Relaxed point defects in GeSi2O6 (C2/c)

Each is one defect in a periodic cell, named by the atoms that it adds and removes. Nearby atoms may have rearranged, and its site needn't be the most stable one. Unless it was free, the lattice is the bulk crystal's, which may come from another functional.

Si in place of one O atom (Ge12O71Si25, charge +4), loosely relaxed in r2SCAN:
108
Lattice="1.7988 -8.4532 -4.9356 -1.0771 4.2266 -9.8736 11.148 0 -4.9309" pbc="T T T"
Ge 11.43 -3.464 -18.79
O 10.255 -4.721 -17.804
O 7.707 -4.158 -17.472
O 7.192 -1.93 -16.197
Si 7.621 -3.453 -16.051
Ge 10.355 -5.139 -15.905
Si 11.009 -1.751 -15.824
O 9.226 -3.574 -15.43
O 6.745 -4.25 -14.984
O 3.962 -4.17 -14.569
O 8.717 -0.048 -14.606
O 10.838 -4.751 -14.101
O 6.183 -0.581 -14.143
O 10.818 -2.061 -13.973
O 6.377 1.978 -13.711
Si 3.052 -5.059 -13.593
Si 6.764 -5.015 -13.584
O 1.713 -2.436 -13.641
Si 2.188 -0.89 -13.577
Ge 4.953 0.848 -13.581
Si 6.836 3.5 -13.559
Ge 9.495 -3.446 -13.486
Si 7.73 -0.745 -13.534
O 8.144 -2.284 -13.322
O 8.331 -4.87 -12.974
O 3.727 -0.67 -12.996
O 10.564 0.263 -12.574
O 5.832 -4.263 -12.503
O 1.215 -0.163 -12.488
O 2.996 -4.498 -12.088
O 7.809 0.052 -12.149
O 9.936 -3.566 -11.671
O 5.29 0.634 -11.679
O 0.819 2.237 -11.376
O 10.124 -6.179 -11.333
O 5.596 -1.883 -11.346
Si 5.99 -3.401 -11.176
Si 1.367 0.778 -11.192
O 10.07 2.409 -11.187
Ge 8.694 -5.111 -11.078
Si 11.491 -3.385 -11.062
Ge 4.149 -0.794 -11.125
Si 6.839 0.723 -11.069
Si 10.567 0.874 -11.076
O 7.289 -6.202 -10.892
O 2.941 -2.12 -10.888
O 7.169 2.283 -10.855
O 12.164 -7.875 -10.699
Si 3.138 -3.696 -10.729
O 2.857 0.554 -10.557
O 7.456 -3.673 -10.508
O 0.392 -0.179 -10.154
O 4.765 -4.065 -10.13
O 9.639 0 -10.113
O 6.903 -0.002 -9.658
O 2.185 -4.225 -9.605
O 11.528 -4.029 -9.595
O -0.311 3.527 -9.297
O 9.077 -4.888 -9.199
O 4.43 -0.642 -9.197
O 4.479 -6.426 -8.908
O 9.248 -2.328 -8.865
O 4.553 1.916 -8.823
Si 10.647 -5.001 -8.675
Si 9.669 -0.788 -8.715
O 11.196 -6.498 -8.627
Si 4.973 -4.95 -8.622
Ge 7.829 -3.415 -8.627
Si 5.991 -0.772 -8.588
Ge 3.197 0.768 -8.636
O 1.721 1.852 -8.631
Si 1.26 -4.991 -8.548
O 6.42 -2.309 -8.483
Si 0.36 -0.635 -8.517
O 1.686 -6.52 -8.408
O 6.544 -4.831 -8.12
O 1.924 -0.649 -8.07
O 8.715 -0.047 -7.657
O 4.054 -4.145 -7.605
O 1.267 -4.194 -7.165
O 6.005 -0.046 -7.166
O 10.689 -4.543 -7.083
O 3.493 -7.85 -6.768
O 8.185 -3.631 -6.758
O 3.489 0.6 -6.734
O 3.556 -1.988 -6.252
Si 8.753 0.733 -6.274
Ge 6.876 -5.024 -6.155
Si 9.732 -3.539 -6.153
Si 5.053 -7.694 -6.14
Si 4.061 -3.493 -6.136
O 10.285 -2.055 -6.086
O 0.734 -1.826 -6.142
Ge 2.24 -0.781 -6.123
Si 5.06 0.719 -6.122
O 5.476 -6.153 -6.023
O 5.656 -3.584 -5.595
O 0.988 0.705 -5.599
O 3.181 -4.392 -5.124
O 7.955 -0.026 -5.113
O 5.087 -0.03 -4.714
O 2.57 -0.591 -4.254
Si 4.147 -0.782 -3.658
Ge 1.327 0.842 -3.708
O 4.579 -2.32 -3.481
O 0.098 -0.643 -3.207
O 4.186 -0.027 -2.245
Ge 0.48 -0.87 -1.367

Si in place of one O atom (Ge12O71Si25, charge +6), loosely relaxed in r2SCAN:
108
Lattice="1.7988 -8.4532 -4.9356 -1.0771 4.2266 -9.8736 11.148 0 -4.9309" pbc="T T T"
Ge 11.53 -3.45 -18.825
O 7.79 -4.103 -17.492
O 7.057 -1.839 -16.335
Si 7.641 -3.286 -16.151
Ge 10.515 -5.353 -16.02
O 9.26 -2.868 -15.635
Si 9.926 -1.341 -15.4
O 6.986 -4.131 -14.979
O 8.745 -0.27 -14.732
O 4.037 -4.288 -14.604
O 10.815 -4.68 -14.292
O 6.191 -0.565 -14.132
O 10.7 -2.054 -13.967
O 1.817 -2.448 -13.707
O 6.397 1.979 -13.707
Si 3.092 -5.127 -13.611
Si 6.802 -4.968 -13.626
Si 2.204 -0.876 -13.615
Ge 4.934 0.883 -13.563
Si 6.879 3.491 -13.554
Si 7.669 -0.772 -13.457
Ge 9.509 -3.456 -13.367
O 8.161 -2.271 -13.21
O 8.382 -4.885 -12.972
O 3.739 -0.629 -13.016
O 8.534 3.691 -12.836
O 1.176 -0.21 -12.555
O 10.604 0.119 -12.605
O 5.904 -4.19 -12.538
O 7.835 0.182 -12.19
O 3.022 -4.553 -12.117
O 5.278 0.668 -11.676
O 9.968 -3.588 -11.609
O 5.658 -1.835 -11.352
O 0.783 2.141 -11.356
O 10.147 -6.2 -11.296
Si 6.033 -3.365 -11.183
Si 1.292 0.658 -11.231
Si 11.558 -3.463 -11.057
Ge 4.151 -0.805 -11.143
Si 10.614 0.632 -11.079
Si 6.814 0.799 -11.085
O 10.169 2.184 -11.15
Ge 8.702 -5.154 -11.035
O 7.258 -6.174 -10.919
O 2.988 -2.158 -10.948
O 7.158 2.382 -10.884
Si 3.17 -3.725 -10.778
O 12.206 -7.863 -10.712
O 2.777 0.458 -10.566
O 7.501 -3.663 -10.488
O 4.794 -4.059 -10.167
O 0.219 -0.288 -10.211
O 9.692 -0.297 -10.154
O 2.206 -4.27 -9.66
O 6.95 0.084 -9.679
O 11.547 -4.103 -9.583
O -0.271 3.516 -9.308
O 9.092 -4.966 -9.161
O 4.474 -0.592 -9.235
O 4.45 -6.414 -8.934
O 4.507 1.998 -8.927
Si 10.672 -5.085 -8.683
Si 4.939 -4.935 -8.66
Si 9.719 -0.892 -8.665
Ge 3.218 0.771 -8.681
Si 1.262 -5.049 -8.641
Ge 7.78 -3.442 -8.613
O 9.339 -2.475 -8.572
Si 0.464 -0.712 -8.557
Si 6.034 -0.711 -8.62
O 1.684 1.762 -8.628
O 1.657 -6.592 -8.49
O 11.313 -6.528 -8.455
O 6.462 -2.248 -8.532
O 6.499 -4.8 -8.125
O 2.001 -0.733 -8.127
O 8.757 -0.061 -7.682
O 4.037 -4.132 -7.627
O 1.207 -4.303 -7.235
O 6.049 0.017 -7.198
O 10.604 -4.622 -7.011
O 3.523 -7.895 -6.773
O 3.507 0.602 -6.777
O 8.068 -3.581 -6.699
Si 9.606 -3.419 -6.251
O 3.649 -1.95 -6.272
Si 8.793 0.712 -6.291
Si 4.058 -3.479 -6.16
O 0.845 -1.923 -6.165
Si 5.073 -7.713 -6.127
Ge 6.755 -5.004 -6.137
Ge 2.303 -0.805 -6.124
Si 5.069 0.729 -6.147
O 5.401 -6.153 -5.937
O 10.298 -2.062 -5.93
O 5.64 -3.576 -5.581
O 1.026 0.583 -5.606
O 3.154 -4.349 -5.151
O 8.04 -0.052 -5.107
O 5.13 -0.006 -4.734
O 2.619 -0.588 -4.243
Si 4.197 -0.733 -3.654
Ge 1.357 0.808 -3.713
O 4.6 -2.273 -3.463
O 0.132 -0.71 -3.172
O 4.261 0.062 -2.259
Ge 0.529 -0.893 -1.348

Si in place of one O atom (Ge12O71Si25, charge -2), loosely relaxed in r2SCAN:
108
Lattice="1.7988 -8.4532 -4.9356 -1.0771 4.2266 -9.8736 11.148 0 -4.9309" pbc="T T T"
Ge 11.52 -3.361 -18.625
O 7.778 -4.194 -17.445
Si 11.3 -2.844 -16.392
Ge 10.591 -5.068 -16.251
O 7.07 -1.997 -16.284
Si 7.618 -3.474 -16.015
O 9.01 -3.416 -15.223
O 6.654 -4.305 -15.023
O 4.031 -4.207 -14.606
O 8.685 -0.111 -14.628
O 1.832 -2.231 -14.139
O 6.19 -0.624 -14.122
O 10.818 -4.841 -13.966
O 6.248 1.946 -13.788
O 11.01 -2.274 -13.664
Si 2.197 -0.768 -13.668
Si 3.104 -5.025 -13.571
Si 6.76 -4.979 -13.579
Ge 4.915 0.821 -13.552
Si 6.815 3.434 -13.627
Ge 9.584 -3.422 -13.513
Si 7.752 -0.762 -13.491
O 8.367 3.299 -13.213
O 8.216 -2.23 -13.102
O 8.303 -4.83 -12.964
O 3.747 -0.609 -13.015
O 5.838 -4.192 -12.523
O 1.265 -0.179 -12.497
O 10.577 0.015 -12.533
O 7.795 0.146 -12.169
O 3.086 -4.346 -12.13
O 9.969 -3.609 -11.616
O 5.303 0.679 -11.64
O 0.839 2.2 -11.454
O 10.036 -6.222 -11.436
O 5.612 -1.858 -11.316
Si 1.281 0.698 -11.154
O 10.158 2.211 -11.239
Ge 8.704 -5.052 -11.117
Si 11.544 -3.454 -11.061
Si 5.936 -3.413 -11.129
Ge 4.157 -0.794 -11.092
Si 10.587 0.705 -11.098
Si 6.88 0.86 -11.069
Si 2.251 -3.502 -10.999
O 7.274 -6.146 -10.883
O 7.329 2.371 -10.875
O 2.981 -2.066 -10.804
O 12.195 -7.947 -10.617
O 7.475 -3.59 -10.526
O 2.839 0.577 -10.542
O 4.982 -4.139 -10.057
O 9.673 -0.112 -10.069
O 0.339 0.011 -10.05
O 6.924 0.087 -9.663
O 2.287 -4.328 -9.584
O 11.529 -4.094 -9.597
O -0.188 3.469 -9.333
O 9.016 -4.867 -9.236
O 4.466 -0.596 -9.182
O 10.96 -6.568 -9.024
O 4.491 -6.447 -8.84
O 9.238 -2.33 -8.796
O 4.555 1.938 -8.785
Si 10.592 -5.059 -8.715
Si 4.956 -4.929 -8.667
Si 1.23 -5.01 -8.565
Ge 7.818 -3.431 -8.635
Si 0.349 -0.764 -8.646
Si 9.692 -0.804 -8.624
Si 6.029 -0.706 -8.596
Ge 3.18 0.779 -8.638
O 1.8 1.914 -8.49
O 1.69 -6.556 -8.399
O 6.481 -2.226 -8.427
O 6.522 -4.812 -8.065
O 1.925 -0.633 -8.067
O 4.072 -4.158 -7.575
O 8.777 -0.03 -7.574
O 10.603 -4.507 -7.215
O 6 0.032 -7.185
O 1.346 -4.281 -7.121
O 3.513 -7.866 -6.764
O 8.175 -3.642 -6.736
O 3.495 0.65 -6.722
O 3.698 -1.858 -6.385
Ge 6.873 -5.014 -6.151
Si 9.765 -3.61 -6.178
Si 4.115 -3.382 -6.186
Ge 2.263 -0.779 -6.154
Si 5.042 -7.655 -6.126
O 10.303 -2.118 -6.083
Si 5.061 0.78 -6.128
Si 8.792 0.762 -6.146
O 0.887 -1.935 -5.995
O 5.436 -6.113 -5.947
O 5.672 -3.563 -5.594
O 1.011 0.613 -5.584
O 7.804 -0.076 -5.191
O 3.18 -4.015 -5.06
O 5.091 0.026 -4.72
O 2.612 -0.597 -4.259
Ge 1.325 0.826 -3.683
Si 4.166 -0.727 -3.649
O 4.611 -2.245 -3.444
O 0.129 -0.675 -3.161
O 4.203 0.085 -2.272
Ge 0.493 -0.913 -1.28

Si in place of one O atom (Ge12O71Si25, charge -4), loosely relaxed in r2SCAN:
108
Lattice="1.7988 -8.4532 -4.9356 -1.0771 4.2266 -9.8736 11.148 0 -4.9309" pbc="T T T"
Ge 11.459 -3.391 -18.49
O 7.65 -4.232 -17.478
O 11.7 -3.718 -16.609
O 7.135 -2.002 -16.189
Ge 10.471 -5.088 -16.094
Si 7.665 -3.489 -16.065
O 9.235 -3.6 -15.496
O 6.794 -4.356 -15.033
O 4.022 -4.026 -14.53
O 8.613 0.119 -14.455
O 10.869 -4.861 -14.203
O 6.173 -0.615 -14.156
O 10.953 -2.253 -13.863
O 6.278 1.971 -13.906
O 1.721 -2.313 -13.82
Si 6.879 -5.053 -13.594
Ge 9.592 -3.414 -13.618
Ge 4.878 0.807 -13.583
Si 6.767 3.449 -13.609
Si 3.114 -4.911 -13.526
Si 7.693 -0.759 -13.478
O 8.19 -2.278 -13.404
O 3.669 -0.573 -13.414
O 8.434 -4.86 -13.037
O 8.323 3.527 -13.03
O 5.969 -4.234 -12.579
O 10.491 -0.176 -12.394
O 3.093 -4.018 -12.173
O 7.768 -0.022 -12.059
O 10.017 -3.594 -11.771
O 5.299 0.785 -11.787
O 10.102 -6.287 -11.54
O 5.854 -1.9 -11.352
O 10.022 2.164 -11.321
Si 11.595 -3.51 -11.202
Si 6.108 -3.426 -11.201
Ge 8.865 -5.068 -11.055
Ge 3.894 -1.046 -11.095
Si 10.515 0.682 -11.059
Si 6.754 0.771 -11.084
Si 2.087 -3.509 -11.033
Si 1.2 0.894 -10.972
O 7.423 -6.19 -10.937
O 7.279 2.285 -10.896
O 0.932 2.528 -10.796
O 7.64 -3.669 -10.558
O 12.148 -7.905 -10.544
O 2.202 -2.04 -10.515
O 2.709 0.741 -10.316
O 5.13 -4.241 -10.208
O 11.548 -4.672 -10.137
O 2.269 -4.591 -9.852
O 9.631 -0.052 -9.947
O 0.213 0.196 -9.862
O 6.759 0.135 -9.613
O 9.264 -4.851 -9.207
O -0.317 3.626 -9.092
O 4.347 -0.713 -8.917
O 4.466 -6.372 -8.805
Si 5.07 -4.891 -8.761
O 9.402 -2.39 -8.804
Si 1.273 -5.032 -8.691
Ge 7.964 -3.495 -8.662
O 4.637 1.877 -8.723
Si 9.757 -0.86 -8.576
Si 0.303 -0.772 -8.611
Si 5.95 -0.791 -8.569
Ge 3.173 0.802 -8.556
O 11.127 -6.568 -8.483
Si 11.055 -4.906 -8.5
O 6.617 -2.256 -8.521
O 1.664 -6.537 -8.307
O 1.883 2.098 -8.202
O 6.631 -4.857 -8.127
O 4.217 -3.87 -7.875
O 1.836 -0.595 -7.946
O 1.385 -3.995 -7.486
O 8.763 -0.204 -7.515
O 6.039 -0.125 -7.091
O 10.404 -4.703 -6.972
O 3.494 -7.746 -6.706
O 8.172 -3.582 -6.713
O 3.514 0.621 -6.646
Si 4.131 -3.467 -6.331
Ge 6.916 -4.973 -6.176
O 3.589 -1.967 -6.202
Si 8.788 0.71 -6.201
Si 5.05 -7.615 -6.115
O 5.515 -6.097 -6.095
Si 9.75 -3.581 -6.084
O 10.343 -2.09 -6.064
Ge 2.215 -0.81 -6.093
Si 5.109 0.757 -6.127
O 0.831 -1.994 -5.903
O 5.688 -3.53 -5.715
O 3.256 -4.61 -5.646
O 0.938 0.625 -5.533
O 7.841 0.066 -5.095
O 5.086 0.126 -4.657
O 2.6 -0.498 -4.231
Si 3.165 -4.942 -4.029
Si 4.163 -0.701 -3.645
Ge 1.334 0.874 -3.641
O 4.637 -2.194 -3.537
Si 1.713 -3.512 -3.224
O 0.155 -0.61 -3.066
O 4.161 0.012 -2.214
Ge 0.476 -0.807 -1.155

Si in place of one O atom (Ge12O71Si25, charge +3, atomic moments summing to 0.7 μB), loosely relaxed in r2SCAN:
108
Lattice="1.7988 -8.4532 -4.9356 -1.0771 4.2266 -9.8736 11.148 0 -4.9309" pbc="T T T"
Ge 11.404 -3.464 -18.822
O 7.804 -4.148 -17.461
O 7.1 -1.903 -16.313
Ge 10.697 -5.128 -16.112
Si 7.602 -3.385 -16.087
Si 10.719 -2.676 -15.81
O 9.141 -3.193 -15.368
O 6.81 -4.201 -14.974
O 3.996 -4.176 -14.586
O 8.676 -0.038 -14.609
O 10.945 -2.277 -14.068
O 6.183 -0.596 -14.113
O 10.78 -4.856 -14.021
O 6.348 1.985 -13.76
Si 3.064 -5.031 -13.593
Si 6.735 -4.96 -13.569
O 1.661 -2.397 -13.642
Si 2.163 -0.857 -13.558
Ge 4.946 0.854 -13.56
Si 6.858 3.487 -13.612
Si 7.746 -0.717 -13.488
Ge 9.493 -3.477 -13.379
O 8.21 -2.228 -13.169
O 8.502 3.598 -13.144
O 3.724 -0.651 -12.971
O 8.296 -4.849 -12.932
O 5.83 -4.151 -12.506
O 10.539 -0.157 -12.543
O 1.216 -0.084 -12.523
O 2.989 -4.398 -12.118
O 7.801 0.137 -12.137
O 5.3 0.727 -11.667
O 9.966 -3.603 -11.596
O 10.073 -6.2 -11.356
O 10.217 2.188 -11.374
O 0.848 2.264 -11.375
O 5.608 -1.806 -11.295
Si 5.992 -3.33 -11.152
Si 10.591 0.647 -11.151
Si 1.284 0.748 -11.165
Ge 4.137 -0.731 -11.094
Si 6.87 0.904 -11.085
Ge 8.67 -5.126 -11.025
Si 11.545 -3.496 -11.018
O 7.352 2.444 -10.973
O 7.222 -6.168 -10.877
O 2.95 -2.085 -10.834
O 12.129 -7.801 -10.718
Si 3.117 -3.663 -10.723
O 7.45 -3.653 -10.479
O 2.82 0.576 -10.539
O 4.751 -4.031 -10.133
O 9.641 -0.083 -10.102
O 0.325 -0.011 -10.108
O 2.13 -4.265 -9.654
O 11.57 -4.306 -9.641
O 6.887 0.218 -9.647
O -0.279 3.581 -9.329
O 9.057 -4.935 -9.176
O 4.451 -0.572 -9.192
O 4.468 -6.408 -8.948
O 9.292 -2.381 -8.838
O 4.481 1.989 -8.807
Si 9.693 -0.836 -8.695
Si 0.38 -0.745 -8.699
Si 1.218 -5.031 -8.557
Si 10.618 -5.035 -8.588
Si 4.956 -4.933 -8.641
Ge 7.82 -3.392 -8.597
Si 6.028 -0.66 -8.613
Ge 3.155 0.785 -8.629
O 1.694 -6.552 -8.461
O 6.482 -2.191 -8.528
O 1.711 1.888 -8.526
O 11.173 -6.554 -8.305
O 6.512 -4.763 -8.125
O 1.91 -0.699 -8.085
O 8.71 -0.09 -7.667
O 4.038 -4.137 -7.616
O 1.31 -4.232 -7.179
O 6.016 0.031 -7.173
O 10.62 -4.355 -7.146
O 3.501 -7.837 -6.782
O 8.139 -3.577 -6.721
O 3.478 0.583 -6.741
O 3.609 -1.977 -6.263
Si 8.718 0.722 -6.301
Si 5.056 -7.676 -6.149
Ge 6.85 -4.98 -6.133
Si 4.063 -3.495 -6.141
Si 9.715 -3.484 -6.134
Ge 2.239 -0.836 -6.137
Si 5.036 0.739 -6.121
O 5.455 -6.129 -6.022
O 10.238 -1.979 -6.024
O 0.833 -1.97 -5.95
O 5.652 -3.578 -5.586
O 1.001 0.582 -5.627
O 3.197 -4.39 -5.127
O 7.881 0.013 -5.145
O 5.096 -0.011 -4.715
O 2.596 -0.583 -4.248
Si 4.16 -0.765 -3.654
Ge 1.342 0.823 -3.73
O 4.587 -2.3 -3.487
O 0.111 -0.66 -3.192
O 4.22 0.014 -2.25
Ge 0.501 -0.886 -1.36

Si in place of one O atom (Ge12O71Si25, charge +1, atomic moments summing to 0.8 μB), loosely relaxed in r2SCAN:
108
Lattice="1.7988 -8.4532 -4.9356 -1.0771 4.2266 -9.8736 11.148 0 -4.9309" pbc="T T T"
Ge 11.129 -3.118 -17.941
O 7.661 -4.179 -17.446
O 11.737 -3.537 -16.229
O 7.287 -1.888 -16.21
Si 7.724 -3.415 -16.035
Ge 10.484 -5.093 -15.862
O 9.262 -3.607 -15.374
O 6.773 -4.171 -14.985
O 8.721 -0.04 -14.632
O 4.185 -4.16 -14.547
O 6.235 -0.559 -14.134
O 10.857 -4.908 -14.021
Si 2.302 -1.018 -13.836
O 6.382 2.01 -13.759
O 11.023 -2.326 -13.654
Si 3.201 -4.979 -13.565
Si 6.783 -4.987 -13.609
Ge 4.993 0.849 -13.573
Ge 9.589 -3.411 -13.49
Si 7.783 -0.74 -13.528
Si 6.847 3.523 -13.536
O 8.213 -2.257 -13.304
O 3.764 -0.689 -13.069
O 8.335 -4.83 -12.975
O 8.348 3.685 -12.778
O 1.262 -0.707 -12.596
O 10.585 0.085 -12.629
O 5.839 -4.293 -12.508
O 7.828 0.079 -12.157
O 3.049 -4.313 -12.117
O 0.864 1.785 -11.861
O 5.313 0.61 -11.685
O 9.954 -3.588 -11.611
O 10.03 -6.126 -11.266
O 5.502 -1.954 -11.345
Si 1.29 0.333 -11.334
O 10.117 2.314 -11.279
Si 10.573 0.786 -11.193
Ge 8.66 -5.001 -11.075
Si 5.889 -3.486 -11.13
Ge 4.097 -0.862 -11.146
Si 6.868 0.745 -11.061
Si 2.236 -3.554 -10.954
Si 11.535 -3.501 -11.038
O 7.265 -6.134 -10.879
O 12.266 -7.362 -10.799
O 2.786 -2.07 -10.841
O 7.276 2.263 -10.79
O 2.81 0.47 -10.65
O 7.444 -3.568 -10.537
O 0.33 -0.192 -10.169
O 9.637 0.008 -10.152
O 4.956 -4.212 -10.044
O 6.917 -0.07 -9.687
O 2.281 -4.323 -9.56
O 11.536 -4.3 -9.636
O -0.044 3.805 -9.367
O 8.997 -4.76 -9.166
O 4.417 -0.62 -9.218
O 4.531 1.949 -8.917
O 4.532 -6.502 -8.825
O 9.149 -2.207 -8.83
Si 0.34 -0.803 -8.685
Si 9.656 -0.698 -8.721
Ge 3.166 0.776 -8.704
Si 4.997 -4.975 -8.636
Ge 7.773 -3.363 -8.64
Si 5.964 -0.745 -8.591
O 1.761 1.92 -8.59
O 1.727 -6.59 -8.458
Si 1.283 -5.054 -8.54
Si 10.521 -4.86 -8.529
O 6.365 -2.278 -8.383
O 6.567 -4.833 -8.059
O 1.909 -0.644 -8.108
O 10.721 -6.36 -8.009
O 8.82 0.094 -7.61
O 4.087 -4.231 -7.547
O 10.671 -3.925 -7.239
O 6.013 0.057 -7.208
O 1.308 -4.348 -7.113
O 3.491 0.645 -6.781
O 8.143 -3.55 -6.718
O 3.559 -7.507 -6.488
O 3.693 -1.893 -6.39
Ge 6.976 -4.969 -6.161
Si 4.146 -3.407 -6.182
Ge 2.259 -0.814 -6.218
Si 5.047 0.792 -6.155
Si 8.879 0.88 -6.211
Si 5.189 -7.621 -6.086
Si 9.673 -3.408 -6.092
O 0.894 -1.987 -5.981
O 5.63 -6.109 -5.911
O 10.129 -1.888 -5.861
O 1.003 0.633 -5.685
O 5.704 -3.548 -5.589
O 3.193 -4.112 -5.087
O 8.119 0.055 -5.057
Si 2.527 -7.298 -5.043
O 5.098 0.025 -4.748
O 2.606 -0.596 -4.301
Ge 1.343 0.817 -3.827
Si 4.176 -0.756 -3.692
O 4.659 -2.266 -3.495
O 0.148 -0.682 -3.344
O 4.128 -0.003 -2.279
Ge 0.587 -1.342 -1.578

Si in place of one O atom (Ge12O71Si25, charge +5, atomic moments summing to 0.8 μB), loosely relaxed in r2SCAN:
108
Lattice="1.7988 -8.4532 -4.9356 -1.0771 4.2266 -9.8736 11.148 0 -4.9309" pbc="T T T"
Ge 11.465 -3.509 -18.836
O 7.838 -4.116 -17.525
O 7.037 -1.878 -16.374
Si 7.669 -3.31 -16.178
Ge 10.619 -5.118 -16.097
O 9.246 -2.842 -15.634
Si 9.929 -1.349 -15.386
O 7.008 -4.146 -14.991
O 8.744 -0.278 -14.724
O 4.053 -4.284 -14.599
O 10.794 -4.715 -14.058
O 6.199 -0.6 -14.136
O 10.711 -2.049 -13.959
O 6.365 1.973 -13.779
O 1.762 -2.483 -13.706
Si 6.88 3.484 -13.655
Si 3.093 -5.114 -13.607
Si 6.809 -4.956 -13.623
Si 2.196 -0.926 -13.599
Ge 4.934 0.872 -13.565
Si 7.677 -0.799 -13.447
Ge 9.556 -3.494 -13.318
O 8.196 -2.29 -13.199
O 8.527 3.589 -13.16
O 3.738 -0.657 -13.005
O 8.36 -4.877 -12.926
O 10.615 0.134 -12.604
O 5.89 -4.187 -12.54
O 1.183 -0.244 -12.536
O 7.84 0.177 -12.206
O 3.008 -4.538 -12.11
O 5.306 0.687 -11.694
O 9.973 -3.578 -11.547
O 0.784 2.129 -11.386
O 10.153 -6.178 -11.298
O 5.658 -1.838 -11.345
Si 6.014 -3.371 -11.178
Si 1.294 0.649 -11.23
Ge 4.166 -0.796 -11.14
Si 10.594 0.653 -11.076
Si 6.866 0.895 -11.115
O 10.13 2.17 -11.095
Ge 8.694 -5.157 -11.017
Si 11.567 -3.457 -11.009
O 7.282 2.447 -10.966
O 7.253 -6.185 -10.874
O 2.99 -2.151 -10.922
Si 3.126 -3.723 -10.753
O 12.18 -7.88 -10.738
O 2.782 0.469 -10.564
O 7.48 -3.669 -10.478
O 4.773 -4.059 -10.158
O 0.221 -0.277 -10.203
O 9.703 -0.336 -10.177
O 6.945 0.156 -9.708
O 2.173 -4.266 -9.623
O 11.548 -4.077 -9.527
O -0.244 3.508 -9.341
O 4.484 -0.576 -9.243
O 9.084 -4.956 -9.15
O 4.463 -6.418 -8.929
O 4.508 2.01 -8.918
Si 10.664 -5.087 -8.668
Si 4.933 -4.934 -8.656
Si 9.719 -0.892 -8.679
Si 6.058 -0.664 -8.651
Ge 3.222 0.779 -8.677
Si 1.235 -5.034 -8.56
Ge 7.776 -3.428 -8.61
O 9.332 -2.47 -8.569
Si 0.463 -0.706 -8.551
O 1.698 1.777 -8.617
O 11.28 -6.536 -8.473
O 6.487 -2.201 -8.54
O 1.677 -6.573 -8.435
O 6.489 -4.776 -8.124
O 2.003 -0.728 -8.122
O 8.751 -0.034 -7.728
O 4.032 -4.141 -7.616
O 6.042 0.054 -7.225
O 1.277 -4.298 -7.135
O 10.606 -4.626 -6.999
O 3.531 -7.907 -6.775
O 3.51 0.595 -6.771
O 8.07 -3.596 -6.695
O 3.628 -1.972 -6.255
Si 8.774 0.723 -6.326
Si 9.607 -3.434 -6.234
Si 5.079 -7.728 -6.132
Ge 6.764 -5.024 -6.135
Si 4.046 -3.5 -6.143
O 0.839 -1.913 -6.145
Ge 2.295 -0.803 -6.115
Si 5.073 0.722 -6.141
O 5.401 -6.167 -5.952
O 10.299 -2.072 -5.947
O 5.635 -3.601 -5.578
O 1.018 0.588 -5.596
O 7.92 -0.035 -5.211
O 3.166 -4.381 -5.126
O 5.124 -0.046 -4.745
O 2.614 -0.589 -4.239
Si 4.189 -0.758 -3.657
Ge 1.349 0.82 -3.711
O 4.581 -2.3 -3.465
O 0.13 -0.71 -3.177
O 4.266 0.038 -2.261
Ge 0.53 -0.9 -1.355
